Relaxed structures from a DFT study of a Si dangling bond (backed by two Si and one O) near the interface of Al2O3 on Si(001)

They can include metastable forms and reference structures, such as a clean host or a free molecule. Learned potentials proposed many of the starting structures, and made any amorphous part.

A reaction's end (Al54H6NO93Si104, net moment 1 μB), relaxed in r2SCAN:
258
Lattice="10.8885 0 0 0 10.8885 0 0.0498 0.3116 31.9149" pbc="T T T"
O 1.465 4.252 0.013
O 4.047 7.094 0.099
Si 0.247 5.296 0.515
Si 5.115 5.921 0.529
Si 6.013 10.429 0.49
Si 8.377 2.574 0.55
Si 7.745 8.765 0.629
Si 10.702 0.429 0.683
Si 2.574 3.195 0.678
Si 3.053 8.255 0.705
Si 6.871 1.337 1.838
Si 1.39 6.965 1.794
Si 6.816 6.976 1.829
Si 1.442 1.553 1.94
Si 9.577 4.165 1.864
Si 9.498 9.693 1.882
Si 4.11 4.344 1.975
Si 4.32 9.682 1.991
Si 5.523 2.844 3.141
Si 8.218 5.594 3.149
Si 2.852 0.164 3.22
Si 0.045 8.315 3.164
Si 8.213 0.139 3.342
Si 0.02 2.859 3.309
Si 2.714 5.666 3.299
Si 5.554 8.274 3.361
Si 6.866 4.223 4.529
Si 1.427 9.682 4.535
Si 4.165 1.546 4.587
Si 1.391 4.254 4.631
Si 9.568 6.962 4.552
Si 9.576 1.507 4.668
Si 4.114 6.968 4.657
Si 6.888 9.647 4.699
Si 0.082 0.134 5.948
Si 5.502 5.571 5.928
Si 5.498 0.168 5.977
Si 2.781 2.887 5.953
Si 8.205 2.899 5.963
Si 0.032 5.621 5.961
Si 2.76 8.348 5.965
Si 8.257 8.29 6.002
Si 1.423 1.509 7.313
Si 6.86 1.532 7.336
Si 4.143 4.245 7.306
Si 9.569 4.254 7.326
Si 6.854 6.928 7.318
Si 1.41 6.979 7.324
Si 4.122 9.695 7.33
Si 9.619 9.679 7.325
Si 2.764 0.153 8.693
Si 8.247 0.158 8.671
Si 0.048 2.872 8.667
Si 5.489 2.903 8.673
Si 2.792 5.612 8.665
Si 8.217 5.599 8.696
Si 0.07 8.338 8.694
Si 5.495 8.314 8.667
Si 4.128 1.536 10.005
Si 1.417 4.246 10.006
Si 9.578 6.994 10.026
Si 6.879 9.674 10.015
Si 9.587 1.516 10.066
Si 6.858 4.239 10.051
Si 4.147 6.961 10.058
Si 1.407 9.688 10.081
Si 5.531 0.2 11.316
Si 0.053 5.626 11.341
Si 2.757 2.868 11.364
Si 8.194 2.867 11.416
Si 5.549 5.627 11.424
Si 2.772 8.317 11.419
Si 8.23 8.332 11.417
Si 0.038 0.149 11.461
Si 4.177 4.19 12.673
Si 9.548 4.31 12.685
Si 4.186 9.755 12.652
Si 1.401 1.55 12.784
Si 6.848 1.476 12.792
Si 1.381 6.939 12.762
Si 6.922 6.983 12.833
Si 9.534 9.688 12.846
Si 2.847 0.168 14.049
Si 10.836 2.955 14.04
Si 2.826 5.529 13.983
Si 5.553 8.483 14.037
Si 5.501 2.871 14.107
Si 8.297 5.585 14.216
Si 10.89 8.281 14.165
Si 8.147 0.145 14.263
Si 4.16 7.045 15.148
Si 1.453 4.177 15.345
Si 1.454 9.699 15.35
Si 9.485 1.666 15.502
Si 6.859 4.198 15.508
Si 4.198 1.674 15.717
Si 9.609 6.942 15.695
Si 6.773 9.667 15.712
Si 0.394 0.559 16.428
Si 5.635 5.908 16.512
Si 2.062 2.242 16.569
Si 2.705 8.159 16.58
H 4.457 2.824 16.734
Si 0.549 5.801 16.745
Si 7.936 8.055 17.033
Si 5.612 0.411 17.103
Si 7.953 2.717 17.052
O 1.632 7.001 17.108
O 6.789 6.867 17.265
O 6.995 1.351 17.526
N 4.44 5.167 17.466
H 3.572 5.626 17.698
H 0.068 0.255 17.85
O 3.612 8.705 17.79
O 2.152 2.342 18.228
H 4.7 4.531 18.205
O 0.489 5.051 18.207
O 8.472 8.705 18.412
O 8.287 3.332 18.488
O 5.209 0.354 18.749
Al 1.605 0.837 19.292
Al 1.044 3.607 19.263
O 1.5 10.012 19.283
Al 7.023 0.86 19.422
Al 3.737 8.248 19.45
O 8.782 0.576 19.615
O 5.432 7.587 19.627
O 0.333 2.027 19.701
O 2.487 4.625 19.678
Al 1.15 6.025 19.781
O 5.409 4.66 19.909
O 7.915 5.58 19.88
Al 8.639 9.596 19.943
O 2.251 7.448 19.99
Al 6.256 6.128 20.064
O 10.691 7.191 20.113
Al 7.648 3.743 20.172
O 6.584 2.27 20.334
O 6.91 10.139 20.344
Al 0.859 8.764 20.359
Al 4.435 11.081 20.427
O 2.89 1.044 20.514
Al 9.827 1.561 20.646
O 0.221 4.663 20.562
Al 3.891 4.405 20.665
Al 9.127 6.591 20.722
O 4.276 9.383 20.703
O 10.17 9.605 20.81
Al 6.016 8.694 20.986
O 8.085 8.072 21.101
O 9.075 3.093 21.189
O 4.129 3.002 21.688
O 6.114 6.581 21.815
O 5.233 0.701 21.937
O 10.62 0.899 22.058
Al 2.784 1.892 22.071
Al 5.856 2.468 22.092
O 6.937 4.021 22.082
O 3.407 5.485 22.06
O 1.383 9.189 22.118
Al 10.446 4.387 22.159
O 9.087 5.652 22.254
O 1.504 3.115 22.372
Al 10.639 10.003 22.526
Al 4.667 6.448 22.792
O 6.217 9.107 22.754
O 7.375 1.634 22.927
Al 8.209 8.412 22.899
Al 6.673 10.899 22.918
Al 8.327 3.087 23.002
Al 2.169 4.621 23.015
Al 7.231 5.544 23.119
O 0.717 5.58 23.064
O 10.001 8.277 23.187
O 3.987 7.947 23.278
O 8.357 10.184 23.26
O 2.165 0.883 23.354
Al 2.431 8.749 23.419
Al 0.409 1.759 23.548
O 10.07 3.131 23.477
O 5.314 2.703 23.995
O 5.494 5.543 24.021
Al 10.906 6.966 23.959
O 7.662 7.121 23.975
O 7.955 4.318 24.334
Al 4.986 9.158 24.292
O 10.744 10.799 24.257
O 2.999 4.078 24.444
O 5.746 10.802 24.518
O 1.47 7.819 24.583
Al 4.76 4.172 24.731
O 3.21 9.746 24.725
Al 9.129 10.462 24.85
Al 2.163 0.423 25.109
Al 5.087 1.395 25.113
O 1.042 2.025 25.328
O 10.254 6.139 25.37
Al 8.874 5.042 25.61
O 3.457 1.551 25.727
Al 7.401 7.655 25.661
O 5.712 8.265 25.658
O 8.553 9.026 25.715
Al 2.314 3.138 25.88
O 8.564 0.594 26.195
Al 2.002 8.414 26.21
O 1.441 10.195 26.442
O 4.492 4.319 26.506
O 1.852 4.902 26.542
O 7.721 6.075 26.459
O 5.882 1.996 26.585
O 9.88 4.206 26.825
O 3.472 7.416 26.769
Al 0.288 5.724 26.924
Al 3.388 5.681 27.077
Al 7.365 1.354 27.192
O 0.803 7.5 27.193
Al 5.185 8.089 27.428
Al 8.231 9.73 27.38
Al 4.727 2.843 27.694
O 7.251 8.268 27.695
Al 0.41 10.844 27.743
O 2.724 2.88 27.756
Al 9.68 2.961 28.005
O 9.942 9.703 27.969
O 7.969 2.634 28.188
Al 7.617 6.57 28.183
O 7.057 10.869 28.226
O 10.617 1.5 28.344
O 5.654 6.522 28.271
O 4.682 9.41 28.382
O 9.441 6.866 28.533
Al 10.647 8.112 28.495
O 0.526 5.208 28.691
O 4.426 1.334 28.783
Al 1.909 4.175 28.917
O 3.317 5.261 28.863
O 1.796 10.919 28.933
Al 2.698 1.52 28.961
O 5.602 3.756 28.97
Al 5.454 10.737 29.123
O 7.963 5.207 29.304
Al 5.005 5.382 29.427
Al 7.285 3.621 29.538
Al 9.816 5.392 29.622
O 9.913 3.499 29.691
O 1.645 2.664 29.919
O 0.573 8.554 29.899
Al 10.846 2.052 30.19
Al 1.404 9.923 30.378
O 5.712 10.913 30.837
O 0.39 0.405 31.033
O 5.539 5.546 31.038
O 7.54 3.146 31.159
O 10.294 6.013 31.164
H 8.216 8.704 31.158
H 3.45 2.893 31.516
O 2.642 9.618 31.488
O 9.792 1.975 31.884

A reaction's end (Al54H6NO93Si104, net moment 1 μB), relaxed in r2SCAN:
258
Lattice="10.8885 0 0 0 10.8885 0 0.0498 0.3116 31.9149" pbc="T T T"
O 1.467 4.25 0.002
O 4.044 7.086 0.1
Si 0.245 5.29 0.519
Si 5.114 5.915 0.534
Si 6.007 10.424 0.496
Si 8.369 2.568 0.557
Si 7.74 8.76 0.636
Si 10.696 0.422 0.692
Si 2.571 3.191 0.683
Si 3.049 8.248 0.705
Si 6.867 1.329 1.847
Si 1.388 6.958 1.8
Si 6.813 6.968 1.837
Si 1.439 1.548 1.946
Si 9.576 4.157 1.869
Si 9.494 9.685 1.891
Si 4.109 4.337 1.981
Si 4.314 9.674 1.995
Si 2.849 0.156 3.228
Si 5.52 2.837 3.153
Si 8.217 5.586 3.157
Si 0.042 8.307 3.174
Si 0.017 2.851 3.318
Si 2.713 5.659 3.308
Si 8.21 0.131 3.353
Si 5.549 8.266 3.368
Si 6.867 4.215 4.54
Si 1.427 9.673 4.547
Si 4.162 1.535 4.599
Si 1.39 4.246 4.641
Si 9.567 6.952 4.563
Si 9.575 1.498 4.68
Si 4.114 6.958 4.669
Si 6.885 9.637 4.709
Si 5.503 5.562 5.941
Si 0.083 0.125 5.96
Si 5.498 0.158 5.99
Si 2.779 2.876 5.965
Si 8.205 2.89 5.977
Si 0.031 5.611 5.973
Si 2.76 8.338 5.978
Si 8.254 8.28 6.013
Si 1.423 1.499 7.331
Si 4.146 4.23 7.316
Si 9.571 4.243 7.341
Si 6.855 6.918 7.335
Si 1.411 6.966 7.338
Si 4.122 9.684 7.346
Si 9.619 9.667 7.336
Si 6.862 1.52 7.352
Si 2.765 0.143 8.708
Si 8.252 0.146 8.684
Si 0.048 2.862 8.685
Si 5.49 2.889 8.688
Si 2.795 5.594 8.674
Si 8.218 5.588 8.71
Si 0.07 8.327 8.704
Si 5.496 8.304 8.684
Si 4.134 1.518 10.025
Si 1.427 4.23 10.023
Si 9.58 6.984 10.039
Si 6.885 9.664 10.03
Si 9.587 1.504 10.086
Si 6.86 4.226 10.064
Si 4.146 6.942 10.069
Si 1.405 9.678 10.091
Si 5.541 0.186 11.336
Si 0.065 5.618 11.342
Si 2.76 2.845 11.379
Si 8.185 2.849 11.431
Si 5.553 5.614 11.432
Si 2.767 8.296 11.415
Si 8.235 8.323 11.425
Si 0.046 0.142 11.473
Si 4.192 9.712 12.639
Si 4.181 4.174 12.68
Si 9.568 4.287 12.671
Si 1.421 1.521 12.811
Si 6.845 1.466 12.83
Si 1.373 6.939 12.774
Si 6.93 6.968 12.839
Si 9.535 9.684 12.852
Si 10.851 2.935 14.021
Si 2.816 5.516 13.959
Si 5.564 8.467 14.032
Si 2.873 10.998 14.044
Si 5.471 2.846 14.143
Si 8.325 5.579 14.175
Si 10.883 8.281 14.166
Si 8.158 0.14 14.278
Si 4.151 7.031 15.134
Si 1.44 4.187 15.327
Si 1.468 9.666 15.359
Si 9.518 1.653 15.505
Si 6.929 4.155 15.461
Si 4.106 1.482 15.559
Si 9.587 6.944 15.686
Si 6.755 9.676 15.719
Si 0.477 0.59 16.392
Si 5.726 5.9 16.377
Si 2.134 2.281 16.535
Si 2.712 8.132 16.58
Si 0.531 5.812 16.706
Si 8.008 2.709 17.031
H 4.319 4.07 16.962
Si 7.901 8.044 17.023
Si 5.599 0.447 17.082
O 1.653 6.969 17.137
O 6.735 6.841 17.299
N 4.518 4.955 17.432
O 6.975 1.399 17.518
H 3.617 5.415 17.568
H 0.155 0.31 17.827
O 3.634 8.668 17.786
O 2.166 2.403 18.212
O 0.442 5.062 18.167
H 4.885 4.749 18.43
O 8.443 8.688 18.4
O 8.368 3.329 18.464
O 5.192 0.41 18.738
Al 1.608 0.873 19.238
Al 0.999 3.644 19.23
O 1.532 10.04 19.293
Al 7.02 0.893 19.401
Al 3.708 8.291 19.463
O 8.78 0.588 19.592
O 2.442 4.685 19.648
O 0.335 2.048 19.69
Al 1.115 6.073 19.72
O 5.41 7.609 19.683
O 5.276 4.8 19.825
O 7.911 5.565 19.878
Al 8.634 9.59 19.919
O 2.234 7.479 20.002
Al 7.767 3.731 20.148
Al 6.276 6.163 20.124
O 10.675 7.246 20.073
O 6.601 2.34 20.283
O 6.918 10.162 20.313
Al 4.4 0.267 20.409
Al 0.856 8.8 20.354
O 2.856 1.104 20.508
O 0.138 4.738 20.503
Al 9.848 1.533 20.637
Al 3.819 4.464 20.677
Al 9.159 6.561 20.72
O 4.254 9.454 20.682
O 10.162 9.639 20.797
Al 5.976 8.783 20.957
O 8.093 8.057 21.082
O 9.12 3.075 21.196
O 4.123 3.044 21.661
O 5.265 0.741 21.889
O 6.138 6.541 21.858
Al 2.701 1.997 22.036
O 10.612 0.902 22.076
Al 5.863 2.505 22.064
O 6.952 4.035 22.057
O 3.411 5.54 22.075
O 1.369 9.219 22.125
O 1.487 3.288 22.227
Al 10.53 4.363 22.15
O 9.108 5.63 22.258
Al 10.612 10.004 22.523
O 6.199 9.131 22.721
Al 4.689 6.466 22.825
O 7.392 1.656 22.901
Al 8.196 8.407 22.873
Al 6.679 10.929 22.891
Al 8.353 3.105 22.987
Al 2.174 4.695 23.03
Al 7.244 5.541 23.118
O 0.72 5.634 23.067
O 9.991 8.292 23.184
O 8.344 10.182 23.24
O 3.987 7.96 23.285
O 2.101 1.026 23.364
Al 2.43 8.768 23.413
O 10.097 3.125 23.496
Al 0.323 1.686 23.642
O 5.318 2.718 23.975
Al 10.895 6.992 23.971
O 7.656 7.13 23.97
O 5.491 5.545 24.055
O 7.964 4.318 24.327
Al 4.984 9.197 24.27
O 10.698 10.812 24.273
O 2.978 4.055 24.429
O 5.771 10.828 24.498
O 1.466 7.857 24.595
O 3.231 9.843 24.622
Al 4.74 4.169 24.731
Al 9.08 10.459 24.847
Al 2.196 0.453 25.107
Al 5.103 1.416 25.1
O 1.021 2.001 25.403
O 10.246 6.148 25.375
Al 8.868 5.048 25.609
O 5.694 8.289 25.646
O 3.473 1.581 25.725
Al 7.379 7.658 25.654
O 8.529 9.027 25.713
Al 2.297 3.148 25.897
O 8.54 0.599 26.189
Al 1.964 8.394 26.246
O 1.467 10.187 26.428
O 4.463 4.315 26.504
O 1.841 4.917 26.517
O 7.707 6.078 26.452
O 5.881 2.009 26.582
O 9.869 4.207 26.826
O 3.452 7.421 26.769
Al 0.274 5.712 26.931
Al 3.372 5.682 27.086
Al 7.354 1.357 27.2
O 0.776 7.489 27.211
Al 5.174 8.095 27.423
Al 8.216 9.73 27.38
Al 4.71 2.841 27.692
O 7.233 8.266 27.69
Al 0.412 10.849 27.725
O 2.705 2.891 27.772
O 9.938 9.704 27.947
Al 9.674 2.96 28.01
O 7.962 2.633 28.195
Al 7.601 6.565 28.18
O 7.045 10.867 28.227
O 10.605 1.494 28.346
O 5.633 6.519 28.259
O 4.67 9.413 28.379
O 9.422 6.864 28.54
Al 10.621 8.114 28.506
O 0.518 5.198 28.693
O 4.413 1.332 28.776
O 3.301 5.265 28.871
O 1.787 10.914 28.927
Al 2.685 1.519 28.967
O 5.587 3.756 28.966
Al 1.898 4.173 28.967
Al 5.442 10.736 29.13
O 7.949 5.201 29.299
Al 4.993 5.383 29.429
Al 7.269 3.617 29.545
Al 9.803 5.387 29.63
O 9.908 3.496 29.695
O 1.633 2.65 29.936
O 0.551 8.559 29.902
Al 10.829 2.041 30.201
Al 1.394 9.92 30.38
O 5.704 10.913 30.841
O 0.383 0.398 31.038
O 5.537 5.545 31.036
O 7.535 3.143 31.162
O 10.293 6.008 31.165
H 8.211 8.7 31.164
H 3.448 2.89 31.52
O 2.64 9.603 31.478
O 9.783 1.965 31.885

A reaction's end (Al54H6NO93Si104, net moment 1 μB), relaxed in r2SCAN under constraints:
258
Lattice="10.8885 0 0 0 10.8885 0 0.0498 0.3116 31.9149" pbc="T T T"
O 1.465 4.248 0.011
O 4.045 7.089 0.095
Si 8.374 2.569 0.545
Si 0.246 5.291 0.511
Si 5.114 5.915 0.523
Si 6.011 10.424 0.486
Si 7.744 8.76 0.624
Si 10.7 0.424 0.677
Si 2.573 3.189 0.673
Si 3.051 8.251 0.699
Si 6.871 1.331 1.835
Si 1.39 6.959 1.79
Si 6.815 6.97 1.823
Si 1.442 1.548 1.935
Si 9.577 4.159 1.859
Si 9.497 9.688 1.877
Si 4.11 4.338 1.971
Si 4.319 9.675 1.986
Si 5.523 2.838 3.138
Si 8.219 5.588 3.143
Si 2.852 0.158 3.215
Si 0.044 8.31 3.159
Si 8.213 0.133 3.339
Si 0.02 2.853 3.304
Si 2.715 5.66 3.295
Si 5.553 8.267 3.356
Si 6.869 4.217 4.523
Si 9.568 6.955 4.547
Si 1.429 9.676 4.53
Si 4.165 1.538 4.584
Si 1.392 4.248 4.627
Si 9.577 1.501 4.664
Si 4.115 6.96 4.653
Si 6.888 9.64 4.694
Si 0.085 0.128 5.943
Si 2.782 2.879 5.949
Si 5.506 5.564 5.923
Si 5.5 0.161 5.974
Si 8.207 2.893 5.959
Si 0.032 5.614 5.957
Si 2.761 8.342 5.96
Si 8.257 8.283 5.997
Si 1.424 1.502 7.312
Si 6.863 1.524 7.332
Si 4.149 4.234 7.299
Si 9.57 4.247 7.323
Si 6.856 6.922 7.316
Si 1.412 6.972 7.318
Si 4.123 9.688 7.327
Si 9.622 9.671 7.317
Si 2.766 0.148 8.691
Si 8.253 0.15 8.664
Si 0.048 2.865 8.666
Si 5.493 2.893 8.672
Si 2.799 5.601 8.653
Si 8.217 5.591 8.694
Si 0.071 8.332 8.688
Si 5.495 8.308 8.665
Si 4.135 1.525 10.009
Si 1.429 4.238 9.996
Si 9.58 6.988 10.02
Si 6.884 9.67 10.008
Si 9.586 1.508 10.067
Si 6.861 4.229 10.051
Si 4.147 6.947 10.051
Si 1.406 9.682 10.075
Si 5.54 0.188 11.322
Si 0.069 5.622 11.322
Si 2.763 2.862 11.365
Si 8.191 2.854 11.422
Si 5.549 5.615 11.423
Si 2.77 8.302 11.405
Si 8.231 8.328 11.409
Si 0.042 0.146 11.46
Si 4.196 9.715 12.633
Si 4.175 4.187 12.684
Si 9.578 4.296 12.657
Si 1.42 1.533 12.787
Si 6.839 1.473 12.815
Si 1.374 6.942 12.758
Si 6.926 6.973 12.823
Si 9.531 9.685 12.838
Si 10.85 2.947 14.036
Si 2.818 5.538 13.979
Si 5.552 8.456 14.045
Si 2.876 11.014 14.038
Si 5.47 2.857 14.145
Si 8.33 5.579 14.17
Si 10.878 8.282 14.164
Si 8.153 11.026 14.27
Si 4.15 7.032 15.18
Si 1.439 4.207 15.347
Si 1.459 9.687 15.336
Si 9.508 1.654 15.503
Si 6.923 4.172 15.452
Si 4.109 1.488 15.56
Si 9.588 6.943 15.688
Si 6.759 9.669 15.716
Si 0.47 0.605 16.389
Si 5.684 5.85 16.446
Si 2.153 2.292 16.561
Si 2.703 8.182 16.61
Si 0.534 5.835 16.748
Si 7.972 2.711 17.04
Si 7.904 8.037 17.036
Si 5.589 0.424 17.097
H 3.608 4.855 17.12
O 1.586 7.057 17.108
O 6.768 6.823 17.251
N 4.553 5.004 17.438
O 6.958 1.387 17.504
H 0.141 0.319 17.812
O 3.58 8.814 17.803
O 2.175 2.377 18.227
O 0.49 5.071 18.2
H 4.808 4.482 18.273
O 8.442 8.69 18.409
O 8.306 3.333 18.472
H 3.824 6.424 18.521
O 5.209 0.355 18.744
Al 1.596 0.859 19.268
Al 1.022 3.632 19.265
O 1.415 10.05 19.264
Al 7.012 0.863 19.421
Al 3.79 8.114 19.395
O 8.778 0.578 19.579
O 5.568 7.622 19.596
O 0.325 2.047 19.681
O 2.459 4.628 19.704
Al 1.144 6.053 19.786
O 5.389 4.694 19.895
O 7.933 5.563 19.884
Al 8.635 9.591 19.936
O 2.221 7.488 20.026
Al 6.287 6.13 20.09
O 10.675 7.212 20.101
Al 7.683 3.734 20.166
O 6.587 2.289 20.312
Al 0.856 8.789 20.356
O 6.924 10.158 20.366
Al 4.4 11.026 20.413
O 2.876 1.026 20.503
O 0.18 4.692 20.55
Al 9.83 1.546 20.629
Al 3.879 4.426 20.665
Al 9.141 6.58 20.731
O 4.279 9.321 20.659
O 10.149 9.613 20.822
Al 6.032 8.703 20.978
O 8.085 8.06 21.104
O 9.082 3.078 21.186
O 4.12 3.005 21.666
O 6.109 6.57 21.828
O 5.221 0.689 21.902
O 10.622 0.903 22.049
Al 2.767 1.899 22.048
Al 5.846 2.464 22.066
O 6.936 4.019 22.073
O 3.408 5.492 22.068
O 1.374 9.216 22.123
Al 10.454 4.377 22.161
O 1.489 3.134 22.345
O 9.086 5.643 22.266
Al 10.628 10.009 22.527
O 6.212 9.102 22.749
Al 4.666 6.452 22.806
O 7.362 1.63 22.902
Al 8.21 8.408 22.897
Al 6.666 10.894 22.893
Al 8.321 3.081 22.995
Al 2.167 4.625 23.012
Al 7.229 5.537 23.122
O 0.716 5.582 23.063
O 9.999 8.278 23.193
O 3.982 7.948 23.286
O 8.35 10.182 23.256
O 2.157 0.909 23.351
Al 2.425 8.752 23.413
O 10.063 3.125 23.48
Al 0.396 1.751 23.552
O 5.304 2.7 23.979
O 5.492 5.542 24.032
Al 10.902 6.965 23.958
O 7.659 7.118 23.975
O 7.946 4.308 24.335
Al 4.982 9.163 24.286
O 10.729 10.812 24.254
O 2.991 4.072 24.439
O 5.743 10.805 24.5
O 1.467 7.82 24.58
Al 4.753 4.165 24.725
O 3.206 9.759 24.712
Al 9.116 10.463 24.846
Al 2.165 0.428 25.103
Al 5.085 1.396 25.1
O 1.037 2.022 25.334
O 10.25 6.135 25.367
Al 8.869 5.039 25.606
O 3.458 1.553 25.724
Al 7.396 7.655 25.658
O 5.708 8.271 25.656
O 8.547 9.026 25.714
Al 2.31 3.137 25.877
O 8.559 0.594 26.194
Al 1.994 8.412 26.207
O 1.437 10.194 26.434
O 4.484 4.314 26.501
O 1.848 4.9 26.539
O 7.718 6.075 26.457
O 5.879 1.995 26.575
O 9.874 4.204 26.823
O 3.467 7.415 26.765
Al 0.283 5.721 26.921
Al 3.385 5.68 27.072
Al 7.359 1.353 27.188
O 0.797 7.498 27.191
Al 5.18 8.088 27.424
Al 8.226 9.729 27.378
Al 4.722 2.839 27.685
O 7.247 8.267 27.695
Al 0.406 10.844 27.734
O 2.719 2.878 27.753
Al 9.674 2.958 28.001
O 9.938 9.702 27.967
O 7.963 2.631 28.186
Al 7.612 6.568 28.18
O 7.051 10.867 28.223
O 10.613 1.497 28.341
O 5.649 6.519 28.265
O 4.676 9.406 28.384
O 9.436 6.865 28.533
Al 10.643 8.11 28.493
O 0.521 5.205 28.688
O 4.422 1.331 28.777
Al 1.905 4.172 28.911
O 3.312 5.259 28.858
O 1.792 10.916 28.926
Al 2.694 1.517 28.955
O 5.597 3.752 28.963
Al 5.449 10.734 29.12
O 7.958 5.204 29.301
Al 5 5.378 29.42
Al 7.279 3.618 29.535
Al 9.812 5.389 29.619
O 9.909 3.496 29.689
O 1.642 2.662 29.915
O 0.569 8.55 29.897
Al 10.843 2.048 30.183
Al 1.401 9.919 30.371
O 5.709 10.911 30.835
O 0.388 0.401 31.028
O 5.535 5.54 31.032
O 7.536 3.142 31.156
O 10.291 6.007 31.162
H 8.215 8.7 31.153
H 3.45 2.888 31.511
O 2.638 9.614 31.484
O 9.789 1.969 31.881
